Relaxed crystal structures

AuSb2Xe2F12 (P-1), relaxed in r2SCAN+rVV10:
{"group": "P-1", "cell": {"a": 5.111, "b": 7.622, "c": 7.81, "alpha": 93.02, "beta": 89.8, "gamma": 100.1}, "sites": [["Au", "1a", 0, 0, 0], ["Sb", "2i", 0.4496, 0.6965, 0.7503], ["Xe", "2i", 0.056, 0.7994, 0.2724], ["F", "2i", 0.1406, 0.6532, 0.8852], ["F", "2i", 0.2215, 0.2347, 0.3573], ["F", "2i", 0.277, 0.5844, 0.5518], ["F", "2i", 0.3775, 0.1726, 0.0386], ["F", "2i", 0.3584, 0.9189, 0.7014], ["F", "2i", 0.4493, 0.5132, 0.1804]]}

CrXeF6 (P21/c), relaxed in r2SCAN+rVV10:
{"group": "P2_1/n", "cell": {"a": 7.347, "b": 7.19, "c": 9.866, "beta": 90.14}, "sites": [["Cr", "4e", 0.247, 0.0947, 0.241], ["Xe", "4e", 0.2679, 0.1545, 0.6131], ["F", "4e", 0.3805, 0.1487, 0.4148], ["F", "4e", 0.1374, 0.0487, 0.0912], ["F", "4e", 0.4701, 0.0495, 0.1884], ["F", "4e", 0.0569, 0.1556, 0.3401], ["F", "4e", 0.279, 0.3481, 0.1904], ["F", "4e", 0.1776, 0.1512, 0.7981]]}

RuXeF7 (P21/c), relaxed in r2SCAN+rVV10:
{"group": "P2_1/n", "cell": {"a": 7.844, "b": 10.923, "c": 6.847, "beta": 89.69}, "sites": [["Ru", "4e", 0.2421, 0.3036, 0.205], ["Xe", "4e", 0.2781, 0.4888, 0.6674], ["F", "4e", 0.3343, 0.3321, 0.4705], ["F", "4e", 0.1579, 0.2797, -0.0413], ["F", "4e", 0.3914, 0.4234, 0.1158], ["F", "4e", 0.0927, 0.1878, 0.3033], ["F", "4e", 0.0868, 0.4269, 0.264], ["F", "4e", 0.4068, 0.1848, 0.1651], ["F", "4e", 0.2412, 0.6216, 0.8452]]}

MnFeXeF8 (P2/m), relaxed in r2SCAN+rVV10:
{"group": "P2/m", "cell": {"a": 4.571, "b": 5.344, "c": 7.795, "beta": 94.96}, "sites": [["Mn", "1a", 0, 0, 0], ["Fe", "1e", 0.5, 0.5, 0], ["Xe", "1f", 0, 0.5, 0.5], ["F", "2m", 0.2308, 0, 0.1904], ["F", "2n", 0.344, 0.5, 0.1933], ["F", "4o", 0.2265, 0.2441, 0.9086]]}

Ag2SbXeF11 (C2/c), relaxed in r2SCAN+rVV10:
{"group": "C2/c", "cell": {"a": 11.893, "b": 10.354, "c": 7.638, "beta": 101.89}, "sites": [["Ag", "4a", 0, 0, 0], ["Ag", "4d", 0.25, 0.25, 0.5], ["Sb", "4c", 0.25, 0.25, 0], ["Xe", "4e", 0, 0.4256, 0.25], ["F", "4e", 0, -0.0677, 0.25], ["F", "8f", 0.0976, -0.1494, -0.0572], ["F", "8f", 0.3725, -0.0755, 0.0273], ["F", "8f", 0.4037, 0.1991, 0.0842], ["F", "8f", 0.1995, 0.1095, 0.1237], ["F", "8f", 0.2548, 0.3525, 0.2088]]}

Ag2TaXeF11 (C2/c), relaxed in r2SCAN:
{"group": "C2/c", "cell": {"a": 11.979, "b": 10.602, "c": 7.852, "beta": 100.19}, "sites": [["Ag", "4a", 0, 0, 0], ["Ag", "4d", 0.25, 0.25, 0.5], ["Ta", "4c", 0.25, 0.25, 0], ["Xe", "4e", 0, 0.4225, 0.25], ["F", "4e", 0, -0.0581, 0.25], ["F", "8f", 0.1021, -0.1461, -0.0496], ["F", "8f", 0.3783, -0.0792, 0.0341], ["F", "8f", 0.401, 0.1958, 0.0782], ["F", "8f", 0.1951, 0.103, 0.0978], ["F", "8f", 0.2494, 0.3349, 0.216]]}

Ag2TaXeF11 (C2/c), relaxed in r2SCAN+rVV10:
{"group": "C2/c", "cell": {"a": 11.83, "b": 10.393, "c": 7.687, "beta": 101.67}, "sites": [["Ag", "4a", 0, 0, 0], ["Ag", "4d", 0.25, 0.25, 0.5], ["Ta", "4c", 0.25, 0.25, 0], ["Xe", "4e", 0, 0.4262, 0.25], ["F", "4e", 0, -0.0673, 0.25], ["F", "8f", 0.0974, -0.1495, -0.06], ["F", "8f", 0.3741, -0.0751, 0.0268], ["F", "8f", 0.4055, 0.1987, 0.08], ["F", "8f", 0.1996, 0.1049, 0.1159], ["F", "8f", 0.2543, 0.3465, 0.2139]]}

Ag2TaXeF11 (C2/c), relaxed in HSE06+D3:
{"group": "C2/c", "cell": {"a": 11.903, "b": 10.646, "c": 7.868, "beta": 100.11}, "sites": [["Ag", "4a", 0, 0, 0], ["Ag", "4d", 0.25, 0.25, 0.5], ["Ta", "4c", 0.25, 0.25, 0], ["Xe", "4e", 0, 0.425, 0.25], ["F", "4e", 0, -0.0575, 0.25], ["F", "8f", 0.1046, -0.1504, -0.0579], ["F", "8f", 0.3818, -0.077, 0.035], ["F", "8f", 0.4023, 0.1987, 0.0743], ["F", "8f", 0.1985, 0.1, 0.0913], ["F", "8f", 0.2485, 0.3284, 0.2192]]}

AgNiSbXeF11 (C2/c), relaxed in r2SCAN:
{"group": "C2/c", "cell": {"a": 11.673, "b": 10.515, "c": 7.614, "beta": 103.59}, "sites": [["Ag", "4a", 0, 0, 0], ["Ni", "4d", 0.25, 0.25, 0.5], ["Sb", "4c", 0.25, 0.25, 0], ["Xe", "4e", 0, 0.4023, 0.25], ["F", "4e", 0, -0.0742, 0.25], ["F", "8f", 0.1126, -0.1473, -0.0771], ["F", "8f", 0.3664, -0.1, 0.0196], ["F", "8f", 0.4083, 0.1988, 0.0698], ["F", "8f", 0.2068, 0.0895, 0.0718], ["F", "8f", 0.2558, 0.3088, 0.2424]]}

Ag2BiXeF11 (C2/c), relaxed in r2SCAN+rVV10:
{"group": "C2/c", "cell": {"a": 11.864, "b": 10.434, "c": 7.745, "beta": 102.15}, "sites": [["Ag", "4a", 0, 0, 0], ["Ag", "4d", 0.25, 0.25, 0.5], ["Bi", "4c", 0.25, 0.25, 0], ["Xe", "4e", 0, 0.4269, 0.25], ["F", "4e", 0, -0.0646, 0.25], ["F", "8f", 0.0972, -0.1499, -0.0578], ["F", "8f", 0.3748, -0.0743, 0.026], ["F", "8f", 0.4135, 0.1974, 0.0846], ["F", "8f", 0.1978, 0.0999, 0.1251], ["F", "8f", 0.254, 0.3509, 0.2239]]}

Ag2TaXeF11 (P1), relaxed in r2SCAN+rVV10:
{"group": "P1", "cell": {"a": 4.514, "b": 5.732, "c": 8.896, "alpha": 90.58, "beta": 78.73, "gamma": 94.07}, "sites": [["Ag", "1a", 0, 0, 0], ["Ag", "1a", 0.5116, 0.4825, 0.0395], ["Ta", "1a", 1.2245, 0.8934, 0.3504], ["Xe", "1a", 0.5522, 0.4529, 0.6434], ["F", "1a", 0.0865, 0.3116, 0.1029], ["F", "1a", 0.898, 0.6723, 0.9222], ["F", "1a", 0.3449, 0.8225, 0.1038], ["F", "1a", 0.6479, 0.1722, 0.9333], ["F", "1a", 0.8576, 0.8068, 0.2744], ["F", "1a", 0.9143, 0.6842, 0.5535], ["F", "1a", 0.494, 0.1388, 0.2596], ["F", "1a", 0.4131, 0.9094, 0.5204], ["F", "1a", 0.983, 0.1227, 0.451], ["F", "1a", 0.3241, 0.5757, 0.3322], ["F", "1a", 0.2055, 0.242, 0.7472]]}

Ag2TaXeF11 (Cm), relaxed in r2SCAN+rVV10:
{"group": "Cm", "cell": {"a": 8.127, "b": 8.304, "c": 6.963, "beta": 107.37}, "sites": [["Ag", "4b", 0, 0.2481, 0], ["Ta", "2a", 0.0529, 0, 0.5071], ["Xe", "2a", 0.5428, 0, 0.4597], ["F", "2a", 0.2617, 0, 0.7217], ["F", "2a", 0.5014, 0, 0.1412], ["F", "2a", 0.5909, 0, 0.7532], ["F", "2a", 0.8479, 0, 0.29], ["F", "2a", 0.9987, 0, 0.9691], ["F", "4b", 0.1462, 0.1592, 0.3693], ["F", "4b", 0.2518, 0.249, 0.0054], ["F", "4b", 0.4581, 0.331, 0.6273]]}
